Relaxed structures: amorphous Hf58La33Y9 oxide

A learned potential made each cell by melting and quenching, and DFT then relaxed it at 0 K.

A cell of the glass, with its volume free (Hf21La11O63Y3), relaxed in r2SCAN+rVV10:
98
Lattice="11.1121 0 0 0 11.1121 0 0 0 11.1121" pbc="T T T"
O 9.921 8.256 0.121
O 4.005 11.053 0.121
O 8.454 0.343 0.305
La 7.484 7.757 0.276
Hf 10.49 0.702 0.449
La 1.406 8.804 0.356
O 7.098 3.288 0.577
O 3.8 8.333 0.615
La 5.018 1.956 0.818
O 1.301 11.111 0.752
Hf 1.13 3.572 0.894
O 8.51 5.863 0.952
Y 3.75 6.149 1.171
O 5.835 6.336 1.302
O 10.883 4.558 1.926
O 1.407 7.01 1.867
O 2.673 4.219 2.112
O 0.442 2.079 2.151
Y 7.054 4.772 2.164
La 10.117 6.644 2.182
O 6.178 0.378 2.341
La 4.623 9.771 2.304
O 10.257 10.93 2.319
Hf 8.145 11.032 2.337
O 7.708 8.933 2.5
Hf 1.518 0.426 2.734
O 3.228 1.414 2.762
O 5.33 3.474 2.802
O 2.191 9.587 2.885
O 8.38 1.873 3.124
O 3.807 7.369 3.224
Hf 3.654 3.294 3.706
O 8.707 5.047 3.701
Hf 1.788 7.715 3.689
La 10.531 3.46 3.949
O 6.502 6.596 4.264
O 11.074 8.439 4.323
O 8.213 10.591 4.438
O 0.726 5.774 4.54
Hf 7.355 8.607 4.475
O 5.416 9.145 4.537
O 1.148 0.577 4.712
Hf 7.652 1.532 4.935
O 3.798 5.037 4.884
Hf 4.629 6.957 5.012
O 1.564 3.248 5.321
O 4.011 2.232 5.414
Hf 7.81 5.246 5.516
O 2.564 7.245 5.526
La 10.459 10.546 5.541
O 7.038 3.374 5.615
O 8.51 7.345 5.643
O 9.438 1.671 5.731
Hf 2.039 5.083 6.05
Y 10.583 7.006 5.977
O 6.226 0.716 6.151
Hf 2.325 1.375 6.211
O 9.606 4.8 6.274
O 7.185 9.262 6.461
Hf 5.25 10.06 6.529
O 3.313 10.716 6.561
O 4.687 8.046 6.764
O 6.519 6.141 6.936
O 10.926 9.044 7.238
La 5.377 2.615 7.325
O 0.969 6.338 7.342
O 0.757 0.965 7.424
O 3.599 5.057 7.569
Hf 7.65 7.755 7.68
La 2.306 8.367 7.652
La 10.245 2.625 7.771
O 3.129 2.332 8.059
O 0.993 4.094 8.066
O 9.449 7.03 8.31
O 5.559 10.332 8.528
Hf 5.098 6.074 8.618
O 6.343 4.3 8.789
O 8.468 1.628 8.94
O 8.275 9.439 8.932
Hf 11.02 5.675 9.022
O 3.886 7.596 9.182
Hf 10.208 8.878 9.245
Hf 2.708 4.064 9.26
O 9.451 4.344 9.341
O 6.513 7.373 9.284
O 0.684 7.574 9.531
O 2.566 9.752 9.484
La 2.025 0.807 9.647
Hf 7.24 0.008 9.683
O 6.089 1.707 9.718
Hf 7.677 3.328 9.852
O 10.871 10.626 9.944
Hf 4.495 9.384 10.091
O 4.14 5.139 10.205
O 1.246 5.012 10.468
O 0.11 2.293 10.599
O 2.801 2.768 10.818
O 6.316 9.845 11.022

A cell of the glass, with its volume free (Hf20La12O64Y4), relaxed in r2SCAN+rVV10:
100
Lattice="10.9807 0 0 0 10.9807 0 0 0 10.9807" pbc="T T T"
O 7.007 3.165 0.151
Hf 4.189 4.409 0.236
Y 8.82 4.818 0.183
Hf 2.844 8.668 0.166
Hf 1.54 3.002 0.424
O 3.577 2.345 0.742
O 0.009 4.343 0.697
O 2.862 10.558 0.918
O 0.691 8.713 1.016
O 10.656 1.772 1.109
Hf 8.566 8.032 1.112
O 5.899 0.839 1.541
O 2.579 4.701 1.45
O 7.66 6.176 1.489
O 6.697 8.792 1.493
La 0.96 6.329 1.721
Y 0.367 10.679 1.737
O 3.295 7.794 1.928
O 5.092 4.429 2.085
O 8.802 3.788 2.24
O 9.279 9.647 2.29
Y 6.732 2.912 2.418
La 5.554 6.816 2.41
O 1.62 2.53 2.534
O 9.824 7.104 2.602
La 3.631 0.842 2.705
Hf 6.83 10.424 2.664
Hf 10.594 2.895 2.801
O 8.123 1.135 3.089
O 10.875 4.748 3.534
Hf 8.703 5.522 3.53
O 1.66 10.729 3.548
La 3.342 3.957 3.736
O 5.162 10.196 3.705
O 7.682 7.355 3.882
O 7.002 4.569 4.019
Hf 9.407 8.518 4.108
La 2.74 8.572 4.176
O 10.63 1.613 4.314
O 5.684 2.203 4.397
O 2.554 5.949 4.413
O 7.811 9.897 4.389
O 0.301 7.891 4.703
O 4.722 7.389 4.778
Hf 8.821 0.624 4.972
O 2.753 2.057 5.281
O 10.345 10.259 5.253
Hf 1.313 0.677 5.402
O 9.196 5.624 5.436
La 0.53 5.562 5.602
Hf 6.512 3.584 5.734
O 4.714 4.517 5.668
O 3.096 10.368 5.685
O 8.468 2.366 5.882
La 6.617 8.35 5.861
La 5.12 0.52 6.16
O 9.082 8.156 6.213
Hf 3.932 6.254 6.32
O 2.104 7.95 6.518
Hf 0.068 8.739 6.657
O 7.572 10.803 6.687
O 2.434 4.951 6.999
O 0.419 1.866 7.06
O 1.207 10.409 7.095
O 5.796 6.435 7.211
O 4.987 9.263 7.182
O 5.739 2.525 7.346
O 7.76 4.185 7.33
Hf 9.587 2.894 7.572
Hf 3.093 9.417 7.725
O 10.639 4.597 7.754
La 8.686 6.304 7.807
La 3.01 2.851 7.911
O 3.608 0.485 8.166
O 10.934 7.307 8.161
O 3.58 7.061 8.299
O 10.093 9.639 8.291
O 7.193 8.293 8.469
Hf 8.08 10.099 8.498
O 9.468 1.059 8.625
Hf 0.455 0.397 8.771
Y 1.561 5.886 8.802
Hf 6.723 3.629 9.061
Hf 5.449 7.267 9.108
O 1.71 9.479 9.363
O 8.815 3.307 9.457
O 6.993 5.575 9.501
O 6.926 0.364 9.58
O 4.792 3.342 9.556
O 1.495 1.829 9.709
O 2.428 4.246 9.933
O 4.416 9.039 9.891
Hf 10.829 8.584 10.034
La 4.693 0.631 10.318
O 1.622 7.127 10.505
O 8.781 9.265 10.491
O 10.792 10.711 10.569
O 9.733 6.877 10.734
O 4.774 6.329 10.837
La 8.678 1.227 10.895

A cell of the glass, with its volume free (Hf21La11O63Y3), relaxed in r2SCAN+rVV10:
98
Lattice="11.0852 0 0 0 11.0852 0 0 0 11.0852" pbc="T T T"
Hf 1.279 2.249 0.144
O 0.805 7.593 0.184
O 3.434 2.918 0.399
O 2.36 9.472 0.352
O 10.413 2.241 0.495
O 6.479 4.102 0.66
O 10.572 10.172 0.685
O 5.761 0.861 0.906
O 2.652 5.884 1.109
Hf 5.956 6.047 1.054
O 4.559 7.758 1.128
Hf 0.441 5.78 1.185
O 1.055 3.882 1.403
Hf 7.061 2.245 1.591
La 3.685 0.057 1.67
O 9.726 7.894 1.697
O 1.796 1.244 1.841
Hf 0.739 9.007 1.751
Hf 8.788 9.849 1.932
O 8.543 0.774 2.009
O 6.692 9.558 2.099
O 7.344 6.244 2.542
La 3.201 3.707 2.639
O 4.897 5.365 2.662
O 1.176 7.147 2.731
Hf 3.327 7.203 2.695
La 10.347 2.557 2.872
O 8.145 3.377 2.936
O 10.391 5.364 2.856
O 2.512 9.239 2.883
O 5.521 2.741 3.095
O 10.647 9.945 3.304
Hf 9.107 6.834 3.413
Hf 6.659 4.644 3.854
O 4.764 7.939 3.948
O 8.291 8.872 3.882
O 4.695 10.712 3.877
Hf 6.164 9.373 4.047
O 1.224 3.696 4.18
O 3.043 6.008 4.344
Y 0.883 5.936 4.694
O 2.806 1.463 4.805
O 8.296 5.543 4.825
La 2.3 10.325 4.945
O 9.638 1.092 4.959
Hf 9.531 10.201 5.022
La 5.262 1.552 5.087
O 10.287 7.311 5.055
O 5.641 5.615 5.378
O 7.032 10.806 5.391
O 6.75 3.339 5.504
Hf 4.226 7.034 5.77
Hf 2.032 3.092 5.897
O 2.316 8.045 6.014
O 4.03 3.346 6.136
O 0.176 10.127 6.145
O 5.652 8.595 6.188
La 8.781 2.642 6.626
O 1.419 4.923 6.587
O 8.819 9.229 6.671
La 8.685 6.687 6.808
O 0.57 2.215 6.9
Hf 5.607 4.293 7.08
Hf 6.968 9.744 7.226
Hf 0.864 8.507 7.439
O 2.19 10.734 7.543
O 4.513 6.186 7.58
Hf 0.201 0.465 7.748
O 9.492 4.488 7.859
O 6.874 2.89 8.017
O 10.729 7.07 8.037
O 6.991 5.496 8.106
O 9.458 1.048 8.275
Y 0.434 4.979 8.539
O 7.297 8.21 8.515
O 4.467 3.652 8.738
O 6.383 10.932 8.664
O 10.973 9.713 8.812
O 2.16 8.427 8.926
Hf 5.818 6.9 8.998
O 1.576 3.415 9.586
O 2.147 5.941 9.564
O 4.569 8.393 9.586
Hf 2.314 10.369 9.553
La 5.587 1.799 9.677
O 0.909 0.779 9.755
La 8.22 4.357 9.954
Hf 3.3 4.381 10.107
O 3.904 0.172 10.224
La 9.749 8.041 10.22
O 4.666 5.904 10.434
Y 9.466 0.625 10.484
O 7.205 6.704 10.649
Hf 2.959 7.464 10.59
O 7.8 2.123 10.726
O 10.253 5.51 10.655
La 6.023 9.662 10.866
O 8.277 9.795 10.98

A cell of the glass, with its volume free (Hf21La13O66Y3), relaxed in r2SCAN+rVV10:
103
Lattice="11.2863 0 0 0 11.2863 0 0 0 11.2863" pbc="T T T"
O 6.955 2.62 0.161
La 11.198 0.458 0.289
O 3.975 2.126 0.269
Hf 0.614 3.693 0.436
Hf 6.507 6.547 0.375
Hf 7.636 0.778 0.719
O 10.157 2.558 0.756
O 2.453 4.557 0.849
O 8.106 5.055 0.869
O 9.056 10.602 0.892
O 10.909 7.569 1.113
La 3.852 9.753 1.092
O 5.43 4.872 1.161
O 7.995 7.598 1.224
O 6.153 10.961 1.522
Hf 3.795 6.039 1.641
O 2.517 7.63 1.557
O 1.459 2.074 1.752
Hf 3.328 2.884 1.924
O 5.278 7.456 1.963
O 11.247 4.46 2.227
Y 9.572 6.001 2.206
Y 6.975 3.776 2.34
O 2.045 10.502 2.346
O 7.844 1.583 2.543
O 10.746 0.344 2.842
O 5.241 2.373 2.764
Y 10.031 2.555 3.055
La 0.685 8.627 3.064
La 7.123 8.699 3.063
O 3.468 4.581 3.234
Hf 6.196 0.624 3.527
Hf 1.421 0.806 3.501
O 8.751 4.169 3.577
O 4.718 10.494 3.649
O 3.095 1.899 3.84
O 8.195 6.86 3.814
O 11.084 6.601 3.915
O 9.893 8.934 4.31
O 7.64 10.701 4.38
O 0.563 2.521 4.455
O 5.965 4.531 4.48
La 1.039 4.731 4.462
Hf 4.556 3.183 4.645
Hf 9.802 10.964 4.659
O 2.456 8.503 4.847
O 9.394 1.602 5.039
O 5.759 8.451 5.124
O 0.672 11.117 5.075
O 5.974 1.799 5.216
Hf 9.534 6.896 5.268
Hf 4.156 9.57 5.361
O 2.817 5.772 5.888
O 10.298 5.048 5.97
La 5.469 6.287 5.978
La 8.348 3.475 6.151
O 7.734 5.848 6.367
O 3.956 3.125 6.578
Hf 2.038 7.58 6.613
O 4.932 10.903 6.581
O 11.257 7.21 6.726
O 9.743 10.591 6.684
O 8.864 8.053 6.821
La 7.168 9.705 6.837
La 0.526 1.522 6.856
O 1.014 3.915 7.247
O 3.849 8.249 7.178
Hf 5.562 1.555 7.356
O 1.199 9.305 7.363
O 7.296 0.571 7.659
Hf 2.907 4.583 7.676
O 9.81 2.215 7.8
O 6.571 3.221 7.891
Hf 11.041 5.407 7.915
O 6.362 7.702 7.913
Hf 10.477 8.941 7.883
O 2.339 0.595 8.21
O 4.554 5.686 8.194
Hf 8.041 6.54 8.225
O 9.151 4.783 8.294
O 1.731 6.268 8.377
Hf 9.164 0.465 8.488
O 8.764 9.693 8.905
O 11.126 11.144 8.896
O 9.885 7.149 8.979
O 4.79 1.492 9.146
Hf 1.787 10.134 9.106
Hf 4.69 7.534 9.202
O 3.065 3.589 9.359
O 7.028 5.716 9.827
Hf 2.877 1.62 9.909
O 3.13 8.729 9.852
O 0.278 8.919 9.893
La 5.326 3.79 10.022
O 8.787 1.114 10.294
La 8.816 3.604 10.272
O 11.227 4.92 10.261
O 0.964 2.194 10.38
O 6.051 8.217 10.543
La 1.333 6.986 10.765
O 4.191 6.357 10.86
O 2.318 11.108 10.859
La 9.277 8.677 10.981

A cell of the glass, with its volume free (Hf21La11O63Y3), relaxed in r2SCAN+rVV10:
98
Lattice="11.2189 0 0 0 11.2189 0 0 0 11.2189" pbc="T T T"
La 7.906 6.005 0.064
O 7.533 0.318 0.34
O 8.889 7.957 0.351
Hf 2.495 2.242 0.585
O 10.533 5.402 0.56
O 2.205 10.285 0.593
O 0.471 1.646 0.675
Y 10.073 3.311 0.672
La 6.549 2.519 0.852
O 3.508 8.261 0.962
O 4.289 1.721 1.155
O 10.816 10.591 1.274
La 8.58 9.703 1.564
O 8.225 4.179 1.65
Hf 5.281 7.76 1.777
Hf 2.461 9.358 2.482
Hf 0.135 0.931 2.647
O 2.167 1.922 2.629
O 11.179 3.241 2.652
O 5.131 6 2.682
O 6.5 9.021 2.743
O 5.795 2.69 3.04
O 3.84 10.707 2.982
O 9.41 0.663 3.066
La 10.135 5.513 3.176
Hf 4.256 1.436 3.25
O 8.074 6.658 3.364
O 1.217 7.946 3.392
O 2.206 5.089 3.496
O 3.91 8.17 3.463
O 1.022 10.556 3.681
La 6.789 4.584 3.945
O 9.444 9.118 3.997
Hf 1.517 3.352 4.136
Hf 3.662 6.222 4.131
O 8.882 3.822 4.351
Y 5.252 9.719 4.531
O 0.164 1.7 4.718
O 5.474 0.665 4.779
O 3.173 2.17 4.821
Hf 0.07 8.685 4.808
Hf 9.245 11.022 4.845
Hf 7.943 7.774 5.05
O 0.013 4.439 5.083
O 4.656 4.805 5.136
O 10.308 6.991 5.275
O 7.503 10.272 5.429
Hf 9.958 2.977 5.701
O 8.632 1.427 5.839
O 6.047 8.064 5.794
O 3.333 9.934 5.786
O 7.7 5.883 5.853
O 3.041 6.889 5.952
La 1.67 0.448 6.08
O 10.68 10.363 6.091
O 2.079 3.784 6.309
Hf 6.707 0.825 6.379
Hf 4.093 3.333 6.375
O 6.038 2.714 6.518
La 1.003 5.884 6.602
O 0.982 8.417 6.743
O 8.572 7.978 7.087
Hf 2.933 8.563 7.079
O 0.035 2.108 7.395
O 9.167 3.864 7.441
O 3.278 1.571 7.489
Hf 8.8 5.96 7.469
O 5.633 10.919 7.65
O 4.255 4.084 8.242
O 7.839 1.263 8.311
La 6.292 8.288 8.286
La 10.119 9.245 8.379
O 2.693 10.067 8.548
Y 1.8 3.034 8.579
O 1.742 5.198 8.641
La 6.61 3.512 8.71
O 10.483 6.467 8.651
Hf 9.722 2.182 8.806
O 7.378 5.988 8.79
O 3.835 7.745 8.804
Hf 4.038 0.349 8.97
O 7.923 9.608 9.165
O 10.368 0.364 9.457
Hf 6.891 0.001 9.747
O 5.497 1.588 9.735
O 11.08 3.516 9.771
O 0.664 9.231 9.928
O 2.325 1.192 10.049
O 5.124 10.124 9.998
Hf 0.428 5.646 10.112
La 3.993 5.562 10.136
O 8.518 2.976 10.28
Hf 2.649 8.746 10.354
O 1.859 6.934 10.637
O 5.885 4.35 10.765
Hf 0.552 11.047 10.84
O 2.385 3.987 10.958
O 5.861 7.178 11.198
